Relaxed structures from a DFT study of these cases:
- a Si dangling bond (backed by three C) with N in place of the Si near the interface of SiO2 on the polar faces of 4H-SiC
- a Si dangling bond (backed by three C) near the interface of SiO2 on the polar faces of 4H-SiC

They can include metastable forms and reference structures, such as a clean host or a free molecule. Learned potentials proposed many of the starting structures, and made any amorphous part.

A periodic cell (C91H7NO63Si119, charge +2), relaxed in r2SCAN:
281
Lattice="11.0972 0 0 -0.4268 11.089 0 -0.8096 0.6209 25.9901" pbc="T T T"
C 4.063 4.631 0.497
C 4.934 1.632 0.645
C 3.175 7.623 0.62
C 7.965 1.037 0.729
C 0.974 5.296 0.718
C 6.163 6.859 0.694
C 8.28 9.024 0.695
C 10.855 0.109 0.757
C 1.89 2.38 0.755
C 10.017 3.047 0.779
C 7.036 3.885 0.773
C 9.19 6.061 0.807
C 0.189 8.287 0.798
C 5.308 9.813 0.779
C 2.322 10.557 0.753
Si 3.63 2.897 1.225
Si 2.76 5.852 1.157
Si 6.598 2.171 1.339
Si 5.741 5.127 1.282
Si 7.856 7.321 1.342
Si 4.882 8.082 1.322
Si 1.902 8.817 1.332
Si 7.037 10.319 1.26
Si 1.463 0.658 1.369
Si 0.608 3.575 1.374
Si 8.741 4.312 1.382
Si -0.219 6.586 1.427
Si 9.986 9.498 1.365
Si 4.037 11.041 1.353
Si 9.638 1.361 1.487
C 2.758 5.84 3.123
C 6.601 2.148 3.234
C 3.627 2.896 3.162
C 5.736 5.108 3.192
C 7.883 7.315 3.232
C 4.886 8.069 3.215
C 1.913 8.803 3.229
C 7.041 10.309 3.19
C 4.042 11.034 3.24
C 1.476 0.666 3.257
C 9.608 1.386 3.328
C 0.625 3.606 3.26
C 8.742 4.353 3.261
C -0.214 6.569 3.286
C 10.007 9.519 3.255
Si 3.192 1.177 3.848
Si 5.317 3.384 3.835
Si 2.349 4.122 3.81
Si 7.444 5.591 3.847
Si 4.458 6.338 3.813
Si 1.506 7.07 3.837
Si 6.6 8.569 3.828
Si 6.178 0.427 3.854
Si 0.218 1.892 3.911
Si 8.305 2.63 3.883
Si 10.452 4.84 3.881
Si 9.589 7.803 3.877
Si 3.616 9.305 3.854
Si 0.627 10.025 3.867
Si 8.733 10.749 3.889
C 5.323 3.38 5.748
C 2.352 4.122 5.734
C 7.451 5.595 5.75
C 4.466 6.341 5.73
C 1.504 7.071 5.746
C 6.603 8.564 5.738
C 6.18 0.417 5.759
C 3.194 1.172 5.762
C 0.21 1.893 5.795
C 8.306 2.631 5.774
C 10.451 4.846 5.771
C 9.594 7.806 5.77
C 3.62 9.303 5.761
C 0.632 10.028 5.773
C 8.733 10.754 5.778
Si 1.493 0.667 6.396
Si 9.588 1.394 6.381
Si 6.595 2.139 6.378
Si 3.624 2.892 6.381
Si 0.649 3.623 6.37
Si 8.736 4.36 6.369
Si 5.741 5.109 6.359
Si 2.775 5.841 6.364
Si -0.207 6.577 6.353
Si 7.876 7.325 6.358
Si 4.899 8.066 6.361
Si 1.919 8.798 6.37
Si 10.02 9.532 6.386
Si 7.026 10.278 6.391
Si 4.047 11.027 6.386
C -0.199 6.583 8.248
C 7.881 7.333 8.25
C 1.493 0.667 8.3
C 9.587 1.392 8.263
C 6.593 2.133 8.274
C 3.626 2.889 8.297
C 0.654 3.622 8.262
C 8.743 4.361 8.262
C 5.741 5.114 8.26
C 2.773 5.842 8.282
C 4.907 8.067 8.271
C 1.922 8.796 8.28
C 10.023 9.539 8.284
C 7.028 10.283 8.292
C 4.046 11.024 8.299
Si 9.18 6.114 8.825
Si 7.884 0.922 8.92
Si 4.896 1.657 8.947
Si 1.924 2.397 8.925
Si 10.046 3.105 8.851
Si 7.007 3.862 8.853
Si 4.049 4.611 8.914
Si 1.064 5.339 8.876
Si 6.185 6.834 8.895
Si 3.21 7.568 8.884
Si 0.209 8.307 8.87
Si 8.308 9.051 8.904
Si 5.325 9.79 8.922
Si 2.345 10.52 8.91
Si -0.653 11.271 8.906
C 10.057 3.095 10.72
C 7.004 3.862 10.72
C 9.198 6.125 10.701
C 7.885 0.93 10.84
C 1.921 2.4 10.84
C 1.066 5.333 10.814
C 6.199 6.838 10.805
C 3.22 7.569 10.818
C 0.211 8.302 10.791
C 8.313 9.053 10.808
C 5.326 9.793 10.834
C 2.339 10.508 10.831
C -0.656 11.278 10.806
C 4.888 1.659 10.89
C 4.05 4.62 10.855
Si 8.756 4.359 11.127
Si -0.207 6.572 11.336
Si 1.481 0.665 11.419
Si 0.61 3.598 11.449
Si 5.791 5.109 11.415
Si 2.762 5.857 11.383
Si 7.92 7.311 11.406
Si 1.914 8.773 11.361
Si 10.02 9.558 11.401
Si 9.592 1.426 11.461
Si 6.616 2.174 11.475
Si 3.606 2.906 11.519
Si 4.941 8.073 11.463
Si 7.036 10.289 11.453
Si 4.037 11.001 11.49
C 8.794 4.389 12.86
C 1.502 0.619 13.276
C 5.804 5.115 13.298
C 8.009 7.27 13.307
C 1.839 8.511 13.347
C 10.029 9.576 13.273
C 7.036 10.288 13.346
C 9.591 1.455 13.443
C 6.623 2.202 13.416
C 0.57 3.585 13.396
C 2.576 6.036 13.372
C 0.036 6.644 13.386
C 4.973 8.073 13.409
C 3.997 10.964 13.406
C 3.568 2.976 13.482
N 1.482 7.064 13.519
Si 7.673 5.467 13.843
Si 8.386 2.897 13.914
Si 10.28 4.783 13.9
Si 4.547 6.365 13.947
Si 9.708 7.859 13.897
Si 0.613 9.984 13.92
Si 6.17 0.426 13.991
Si 3.16 1.156 13.99
Si 0.233 1.829 14.007
Si 5.342 3.444 14.004
Si 6.731 8.534 13.985
Si 8.734 10.79 13.96
Si 2.177 4.233 14.054
Si 3.588 9.169 14.055
C 8.764 4.426 15.19
O 9.615 7.971 15.519
O 0.705 10.179 15.548
O 6.027 0.427 15.592
O 2.953 1.03 15.614
O 5.476 3.677 15.63
O 1.898 4.51 15.646
O 4.737 6.209 15.56
O 7.041 8.541 15.611
O 3.307 8.974 15.65
O 8.761 10.516 15.584
O 0.429 1.627 15.657
Si 8.524 9.009 16.176
Si 1.535 0.529 16.252
H 8.767 4.469 16.277
Si 5.126 4.966 16.556
O 2.281 6.809 16.9
H 10.381 1.783 17.132
Si 2.297 5.197 17.079
Si 3.008 8.253 17.103
Si 6.183 0.73 17.166
O 7.418 1.757 17.319
O 3.786 4.666 17.396
O 4.843 1.44 17.743
O 6.211 5.331 17.679
O 8.744 8.955 17.74
O 4.466 8.129 17.781
O 6.019 10.364 17.839
O 1.196 11.495 17.844
O 9.978 1.527 17.97
O 2.044 9.106 18.071
O 1.429 4.651 18.322
Si 8.564 2.15 18.398
O 8.671 3.776 18.508
Si 5.508 9.037 18.63
O 8.897 6.477 18.705
Si 8.34 7.979 18.971
O 6.724 8.054 19.033
Si 1.426 10.313 18.97
Si 4.497 2.218 19.132
O 2.938 2.638 19.206
Si 5.837 5.046 19.281
O 5.439 3.486 19.368
Si 8.66 5.07 19.494
Si 1.838 3.736 19.629
O 0 9.993 19.636
O 8.114 1.451 19.784
H 4.784 5.928 19.773
O 4.772 9.552 19.953
O 0.491 3.019 20.169
O 7.187 5.217 20.152
O 2.441 10.658 20.199
O 4.884 1.173 20.292
O 8.983 8.58 20.309
O 9.764 4.87 20.644
Si 4.005 10.764 20.678
Si 10.045 9.684 20.829
O 2.414 4.663 20.854
Si 8.642 1.169 21.284
Si -0.54 3.608 21.29
O 9.223 10.988 21.312
O 9.504 2.476 21.723
O 1.048 6.709 21.745
O -0.25 9.03 22.073
O 7.327 0.936 22.216
Si 1.641 5.255 22.163
O 4.507 10.66 22.213
O 0.398 4.225 22.482
Si 0.191 7.644 22.753
Si 5.606 11.51 23.067
O 9.966 6.797 23.2
O 2.531 5.507 23.494
O 5.209 1.552 23.841
O 1.143 7.924 24.041
O 8.832 4.461 24.098
O 4.115 3.698 24.221
O 9.771 2.032 24.313
O 5.084 5.985 24.308
O 3.943 8.181 24.264
O 6.691 8.232 24.279
O 2.4 10.121 24.332
O 8.707 10.376 24.328
O 6.15 10.634 24.3
O 0 11.225 24.331
O 2.609 1.592 24.37
Si 9.594 5.875 24.463
Si 3.679 5.175 24.591
Si 4.068 2.203 24.747
Si 5.327 7.509 24.81
Si 2.447 8.563 24.753
Si 7.317 9.665 24.825
Si 1.5 11.318 24.895
Si 9.635 11.623 24.877
Si 8.8 3.119 25.037
O 7.449 2.134 25.324
O -0.09 5.665 25.284
O 8.562 6.765 25.357
H 0.999 3.013 25.65
H 6.259 4.493 25.667
H -0.639 8.859 25.692
H 4.466 10.446 25.676

A periodic cell (C91H7NO63Si119, charge +3, net moment 1 μB), relaxed in r2SCAN:
281
Lattice="11.0972 0 0 -0.4268 11.089 0 -0.8096 0.6209 25.9901" pbc="T T T"
C 4.055 4.632 0.495
C 4.93 1.633 0.644
C 3.176 7.626 0.614
C 7.965 1.037 0.72
C 0.958 5.282 0.697
C 6.17 6.856 0.691
C 8.284 9.026 0.69
C 2.322 10.562 0.749
C 10.856 0.109 0.752
C 1.887 2.382 0.752
C 10.011 3.04 0.771
C 7.028 3.882 0.767
C 9.201 6.043 0.778
C 0.195 8.289 0.792
C 5.308 9.815 0.774
Si 3.626 2.899 1.229
Si 2.763 5.868 1.166
Si 6.588 2.17 1.342
Si 5.735 5.129 1.287
Si 4.883 8.089 1.324
Si 1.908 8.828 1.335
Si 7.032 10.323 1.262
Si 1.461 0.66 1.37
Si 0.594 3.564 1.381
Si 8.733 4.299 1.382
Si -0.217 6.613 1.444
Si 7.85 7.341 1.351
Si 9.985 9.507 1.369
Si 4.034 11.045 1.355
Si 9.634 1.357 1.488
C 2.753 5.842 3.12
C 6.601 2.148 3.232
C 3.625 2.897 3.161
C 5.733 5.108 3.191
C 7.887 7.314 3.228
C 4.886 8.07 3.212
C 1.913 8.806 3.227
C 7.042 10.309 3.186
C 4.042 11.035 3.239
C 1.475 0.669 3.255
C 9.607 1.387 3.326
C 0.622 3.608 3.258
C 8.739 4.354 3.255
C -0.216 6.57 3.283
C 10.009 9.52 3.253
Si 5.314 3.385 3.839
Si 2.347 4.123 3.814
Si 4.457 6.34 3.818
Si 1.508 7.077 3.846
Si 6.597 8.573 3.832
Si 6.176 0.428 3.86
Si 3.191 1.179 3.852
Si 0.216 1.892 3.916
Si 8.302 2.63 3.887
Si 10.447 4.839 3.885
Si 7.441 5.59 3.851
Si 9.586 7.811 3.887
Si 3.616 9.309 3.861
Si 0.627 10.03 3.874
Si 8.732 10.752 3.893
C 5.322 3.382 5.747
C 2.35 4.124 5.733
C 7.45 5.596 5.748
C 4.464 6.343 5.729
C 1.502 7.074 5.745
C 6.602 8.565 5.737
C 6.179 0.418 5.759
C 3.193 1.174 5.762
C 0.209 1.895 5.795
C 8.305 2.633 5.773
C 10.45 4.849 5.769
C 9.593 7.808 5.771
C 3.619 9.305 5.762
C 0.631 10.03 5.774
C 8.733 10.756 5.778
Si 1.493 0.669 6.401
Si 9.587 1.396 6.386
Si 6.594 2.14 6.383
Si 3.623 2.893 6.386
Si 0.648 3.625 6.374
Si 8.734 4.362 6.373
Si 5.739 5.11 6.363
Si 2.773 5.841 6.368
Si -0.208 6.578 6.359
Si 7.875 7.326 6.364
Si 4.897 8.067 6.366
Si 1.918 8.8 6.375
Si 10.02 9.535 6.393
Si 7.025 10.28 6.395
Si 4.046 11.029 6.391
C -0.2 6.584 8.249
C 1.491 0.669 8.301
C 9.586 1.394 8.263
C 6.591 2.135 8.275
C 3.624 2.891 8.297
C 0.653 3.624 8.262
C 8.742 4.363 8.262
C 5.74 5.116 8.26
C 2.772 5.844 8.282
C 7.88 7.335 8.25
C 4.906 8.068 8.271
C 1.92 8.798 8.281
C 10.022 9.54 8.286
C 7.027 10.284 8.292
C 4.045 11.026 8.3
Si 9.178 6.116 8.828
Si 7.883 0.923 8.924
Si 1.923 2.399 8.928
Si 10.044 3.106 8.854
Si 7.006 3.863 8.857
Si 4.048 4.612 8.918
Si 1.063 5.34 8.879
Si 6.184 6.835 8.899
Si 3.21 7.57 8.887
Si 0.207 8.309 8.873
Si 8.307 9.053 8.908
Si 5.324 9.792 8.926
Si 2.343 10.523 8.914
Si -0.655 11.273 8.911
Si 4.894 1.659 8.951
C 10.056 3.097 10.721
C 7.002 3.864 10.721
C 9.196 6.127 10.703
C 7.884 0.932 10.841
C 1.92 2.402 10.841
C 1.064 5.334 10.816
C 6.198 6.84 10.806
C 3.219 7.571 10.82
C 0.209 8.304 10.795
C 8.312 9.054 10.809
C 5.324 9.795 10.834
C 2.337 10.51 10.833
C -0.658 11.28 10.807
C 4.886 1.661 10.891
C 4.049 4.623 10.857
Si 8.754 4.359 11.131
Si -0.209 6.574 11.331
Si 1.478 0.667 11.423
Si 5.791 5.111 11.419
Si 2.761 5.859 11.38
Si 7.918 7.314 11.41
Si 1.913 8.774 11.358
Si 10.017 9.562 11.405
Si 9.59 1.428 11.466
Si 6.614 2.176 11.479
Si 3.604 2.908 11.524
Si 0.607 3.598 11.453
Si 4.941 8.075 11.467
Si 7.034 10.292 11.456
Si 4.036 11.003 11.494
C 8.792 4.391 12.863
C 1.5 0.62 13.277
C 5.803 5.117 13.3
C 8.009 7.272 13.309
C 10.026 9.58 13.274
C 7.034 10.29 13.347
C 9.588 1.457 13.444
C 6.62 2.205 13.418
C 0.567 3.585 13.396
C 2.568 6.042 13.378
C 0.042 6.649 13.397
C 4.973 8.076 13.41
C 1.835 8.506 13.353
C 3.995 10.965 13.407
C 3.565 2.979 13.483
N 1.48 7.066 13.514
Si 7.673 5.47 13.847
Si 8.383 2.898 13.918
Si 10.279 4.78 13.904
Si 9.706 7.865 13.901
Si 0.607 9.989 13.923
Si 6.167 0.429 13.994
Si 3.159 1.158 13.993
Si 0.23 1.829 14.01
Si 5.34 3.447 14.008
Si 4.551 6.37 13.951
Si 6.732 8.538 13.99
Si 8.731 10.793 13.964
Si 2.172 4.231 14.058
Si 3.592 9.171 14.058
C 8.762 4.429 15.193
O 9.615 7.975 15.521
O 0.704 10.181 15.549
O 6.021 0.428 15.593
O 2.952 1.032 15.615
O 5.473 3.68 15.632
O 1.893 4.513 15.646
O 4.73 6.21 15.562
O 7.041 8.543 15.613
O 3.301 8.975 15.649
O 8.76 10.519 15.586
O 0.428 1.63 15.658
Si 8.523 9.013 16.181
Si 1.534 0.533 16.254
H 8.767 4.474 16.279
Si 5.121 4.967 16.561
O 2.274 6.811 16.897
H 10.385 1.793 17.146
Si 2.291 5.2 17.081
Si 3.001 8.254 17.105
Si 6.18 0.73 17.168
O 7.413 1.76 17.317
O 3.78 4.668 17.397
O 4.839 1.438 17.747
O 6.206 5.335 17.682
O 8.743 8.959 17.745
O 4.46 8.132 17.781
O 6.018 10.364 17.838
O 1.193 11.5 17.846
O 9.974 1.527 17.976
O 2.035 9.108 18.069
O 1.423 4.653 18.325
Si 8.559 2.154 18.397
O 8.67 3.779 18.506
Si 5.505 9.038 18.629
O 8.894 6.481 18.706
Si 8.335 7.981 18.972
O 6.72 8.054 19.033
Si 1.42 10.316 18.968
Si 4.493 2.219 19.134
O 2.934 2.637 19.207
Si 5.832 5.048 19.285
O 5.434 3.488 19.37
Si 8.655 5.073 19.491
Si 1.834 3.734 19.628
O -0.008 10 19.633
O 8.105 1.458 19.785
H 4.78 5.93 19.778
O 4.771 9.555 19.953
O 0.488 3.019 20.175
O 7.184 5.218 20.154
O 2.434 10.655 20.2
O 4.877 1.176 20.297
O 8.977 8.583 20.313
O 9.759 4.874 20.644
Si 3.998 10.765 20.672
Si 10.036 9.692 20.822
O 2.409 4.659 20.858
Si 8.635 1.175 21.28
Si -0.548 3.611 21.285
O 9.215 10.993 21.317
O 9.495 2.482 21.728
O 1.051 6.714 21.744
O -0.254 9.041 22.072
O 7.323 0.94 22.222
Si 1.633 5.254 22.158
O 4.496 10.659 22.213
O 0.382 4.237 22.487
Si 0.194 7.657 22.738
Si 5.6 11.506 23.057
O 9.963 6.806 23.188
O 2.515 5.503 23.502
O 5.208 1.539 23.855
O 1.14 7.932 24.037
O 8.821 4.461 24.097
O 4.123 3.699 24.223
O 9.767 2.029 24.31
O 5.08 5.985 24.307
O 3.948 8.187 24.263
O 6.708 8.216 24.287
O 2.406 10.128 24.332
O 8.709 10.371 24.327
O 6.145 10.619 24.289
O 0.001 11.223 24.328
O 2.602 1.603 24.37
Si 9.586 5.871 24.428
Si 3.675 5.174 24.581
Si 4.066 2.203 24.742
Si 2.448 8.568 24.741
Si 5.328 7.508 24.802
Si 7.317 9.664 24.815
Si 1.501 11.323 24.887
Si 9.636 11.62 24.867
Si 8.793 3.111 25.028
O 7.441 2.13 25.322
O -0.109 5.716 25.291
O 8.578 6.768 25.365
H 0.995 3.016 25.646
H 6.249 4.487 25.662
H -0.634 8.858 25.686
H 4.467 10.448 25.671

A periodic cell (C91H7NO63Si119, charge +4), relaxed in r2SCAN:
281
Lattice="11.0972 0 0 -0.4268 11.089 0 -0.8096 0.6209 25.9901" pbc="T T T"
C 4.053 4.632 0.49
C 4.929 1.633 0.639
C 3.176 7.627 0.607
C 10.856 0.109 0.745
C 7.969 1.04 0.704
C 1.886 2.384 0.746
C 0.955 5.279 0.681
C 6.17 6.857 0.685
C 8.285 9.028 0.684
C 2.322 10.564 0.742
C 10.009 3.04 0.763
C 7.025 3.881 0.761
C 9.207 6.042 0.764
C 0.197 8.291 0.784
C 5.306 9.816 0.767
Si 3.623 2.904 1.227
Si 2.762 5.874 1.163
Si 6.578 2.174 1.34
Si 5.729 5.133 1.284
Si 7.843 7.35 1.349
Si 4.878 8.092 1.321
Si 1.909 8.834 1.332
Si 7.025 10.326 1.257
Si 1.458 0.662 1.367
Si 0.589 3.565 1.379
Si 8.729 4.301 1.379
Si -0.221 6.623 1.443
Si 9.98 9.512 1.367
Si 4.029 11.049 1.352
Si 9.633 1.361 1.487
C 2.752 5.841 3.115
C 6.603 2.145 3.226
C 3.625 2.896 3.157
C 8.74 4.355 3.25
C 5.733 5.107 3.186
C 7.889 7.313 3.223
C 4.886 8.069 3.207
C 1.914 8.806 3.223
C 10.01 9.52 3.249
C 7.043 10.309 3.18
C 4.043 11.033 3.235
C 1.476 0.669 3.251
C 9.608 1.387 3.322
C 0.622 3.608 3.253
C -0.214 6.569 3.277
Si 5.311 3.387 3.841
Si 2.345 4.125 3.816
Si 4.455 6.342 3.821
Si 1.509 7.081 3.849
Si 6.593 8.576 3.834
Si 6.173 0.429 3.863
Si 3.189 1.18 3.854
Si 0.215 1.893 3.918
Si 8.301 2.631 3.889
Si 10.446 4.841 3.887
Si 7.439 5.591 3.854
Si 9.584 7.815 3.891
Si 3.614 9.311 3.864
Si 0.627 10.032 3.876
Si 8.73 10.754 3.896
C 5.323 3.38 5.743
C 2.352 4.123 5.73
C 7.451 5.596 5.746
C 4.464 6.342 5.725
C 1.503 7.073 5.743
C 6.603 8.564 5.733
C 6.18 0.417 5.757
C 3.194 1.172 5.76
C 0.21 1.895 5.792
C 8.306 2.632 5.771
C 10.451 4.848 5.766
C 9.595 7.807 5.769
C 3.62 9.303 5.759
C 0.632 10.03 5.772
C 8.734 10.754 5.775
Si 1.494 0.667 6.406
Si 9.59 1.395 6.39
Si 6.597 2.138 6.388
Si 3.624 2.89 6.39
Si 0.649 3.623 6.379
Si 8.737 4.36 6.379
Si 5.742 5.107 6.368
Si 2.775 5.839 6.374
Si -0.206 6.576 6.365
Si 7.877 7.324 6.369
Si 4.899 8.065 6.371
Si 1.92 8.798 6.382
Si 10.023 9.534 6.398
Si 7.028 10.278 6.401
Si 4.048 11.027 6.397
C -0.199 6.584 8.249
C 7.88 7.334 8.249
C 1.493 0.669 8.3
C 9.586 1.393 8.262
C 6.592 2.133 8.274
C 3.626 2.89 8.296
C 0.654 3.623 8.262
C 8.743 4.363 8.261
C 5.74 5.115 8.258
C 2.772 5.843 8.281
C 4.907 8.067 8.271
C 1.921 8.797 8.281
C 10.023 9.539 8.285
C 7.028 10.283 8.292
C 4.046 11.025 8.3
Si 9.18 6.115 8.835
Si 7.885 0.922 8.93
Si 1.924 2.397 8.934
Si 10.046 3.105 8.86
Si 7.008 3.862 8.862
Si 4.049 4.611 8.924
Si 1.064 5.339 8.886
Si 6.186 6.834 8.904
Si 3.211 7.568 8.894
Si 0.209 8.307 8.881
Si 8.309 9.051 8.914
Si 5.326 9.79 8.931
Si 2.345 10.521 8.92
Si -0.653 11.272 8.916
Si 4.896 1.657 8.958
C 10.057 3.096 10.722
C 7.003 3.863 10.722
C 9.197 6.126 10.704
C 7.885 0.931 10.841
C 1.921 2.401 10.841
C 1.065 5.333 10.817
C 6.199 6.839 10.806
C 3.221 7.569 10.821
C 0.21 8.303 10.796
C 8.313 9.053 10.81
C 5.326 9.793 10.835
C 2.339 10.508 10.833
C -0.657 11.279 10.807
C 4.887 1.66 10.891
C 4.05 4.622 10.858
Si 8.755 4.359 11.137
Si -0.208 6.572 11.339
Si 1.479 0.666 11.428
Si 5.792 5.111 11.424
Si 2.762 5.858 11.385
Si 7.919 7.312 11.417
Si 1.914 8.774 11.362
Si 10.017 9.561 11.41
Si 9.591 1.427 11.472
Si 6.615 2.175 11.485
Si 3.605 2.907 11.53
Si 0.608 3.597 11.459
Si 4.943 8.075 11.473
Si 7.035 10.291 11.462
Si 4.037 11.002 11.499
C 8.794 4.389 12.867
C 1.501 0.619 13.278
C 5.805 5.116 13.302
C 8.011 7.271 13.311
C 10.026 9.579 13.276
C 7.035 10.29 13.349
C 9.589 1.456 13.445
C 6.621 2.203 13.42
C 0.568 3.584 13.396
C 2.568 6.042 13.379
C 0.044 6.648 13.399
C 4.975 8.075 13.411
C 1.836 8.503 13.356
C 3.996 10.964 13.408
C 3.566 2.978 13.484
N 1.481 7.066 13.511
Si 8.384 2.897 13.924
Si 10.279 4.777 13.911
Si 7.674 5.469 13.853
Si 9.706 7.865 13.907
Si 0.607 9.989 13.928
Si 6.168 0.428 13.999
Si 3.16 1.157 13.997
Si 0.232 1.828 14.014
Si 5.341 3.446 14.014
Si 4.555 6.369 13.957
Si 6.734 8.537 13.995
Si 8.732 10.793 13.969
Si 2.171 4.229 14.062
Si 3.595 9.171 14.063
C 8.761 4.429 15.198
O 9.616 7.975 15.525
O 6.019 0.426 15.595
O 2.953 1.031 15.617
O 5.475 3.68 15.634
O 1.889 4.513 15.646
O 4.732 6.208 15.565
O 7.043 8.543 15.615
O 3.3 8.974 15.649
O 0.704 10.182 15.55
O 8.761 10.519 15.589
O 0.43 1.631 15.659
Si 8.524 9.014 16.188
Si 1.535 0.534 16.259
H 8.766 4.474 16.285
Si 5.121 4.965 16.567
O 2.273 6.81 16.895
Si 2.289 5.2 17.084
Si 2.999 8.253 17.108
Si 6.181 0.73 17.172
H 10.393 1.797 17.158
O 7.415 1.76 17.313
O 3.777 4.664 17.397
O 4.841 1.44 17.749
O 6.205 5.333 17.687
O 8.744 8.963 17.75
O 4.458 8.132 17.781
O 6.018 10.364 17.841
O 1.194 11.503 17.848
O 9.974 1.525 17.983
O 2.031 9.109 18.068
O 1.421 4.651 18.327
Si 8.558 2.156 18.394
O 8.671 3.781 18.503
Si 5.505 9.037 18.63
O 8.895 6.482 18.705
Si 8.334 7.981 18.974
O 6.719 8.052 19.034
Si 1.418 10.316 18.968
Si 4.494 2.22 19.136
O 2.933 2.634 19.209
Si 5.831 5.049 19.291
O 5.432 3.489 19.378
Si 8.654 5.075 19.488
Si 1.833 3.729 19.627
O -0.012 10.002 19.63
O 8.099 1.464 19.784
H 4.779 5.932 19.783
O 4.772 9.552 19.957
O 0.488 3.016 20.179
O 7.185 5.218 20.157
O 2.431 10.652 20.201
O 4.877 1.174 20.3
O 8.975 8.582 20.318
O 9.758 4.876 20.643
Si 3.994 10.762 20.668
Si 10.032 9.697 20.816
O 2.407 4.656 20.86
Si 8.633 1.179 21.275
Si -0.552 3.612 21.282
O 9.211 10.997 21.318
O 9.492 2.484 21.734
O 1.053 6.719 21.74
O -0.254 9.052 22.071
O 7.324 0.941 22.225
Si 1.628 5.254 22.15
O 4.489 10.657 22.214
O 0.374 4.243 22.489
Si 0.194 7.666 22.724
Si 5.597 11.503 23.046
O 9.961 6.814 23.179
O 2.507 5.503 23.502
O 5.212 1.532 23.862
O 1.135 7.937 24.034
O 8.815 4.464 24.094
O 4.129 3.701 24.222
O 9.761 2.026 24.308
O 5.081 5.984 24.305
O 3.95 8.189 24.259
O 6.716 8.209 24.288
O 2.413 10.132 24.331
O 8.712 10.365 24.325
O 6.142 10.614 24.285
O 0.002 11.221 24.322
O 2.598 1.609 24.368
Si 9.584 5.874 24.407
Si 3.673 5.175 24.567
Si 4.065 2.203 24.73
Si 2.447 8.569 24.726
Si 5.328 7.508 24.79
Si 7.316 9.664 24.802
Si 1.503 11.325 24.875
Si 9.636 11.615 24.855
Si 8.793 3.112 25.017
O 7.437 2.127 25.321
O -0.116 5.729 25.288
O 8.583 6.768 25.362
H 0.995 3.019 25.64
H 6.246 4.484 25.655
H -0.632 8.86 25.679
H 4.467 10.449 25.664
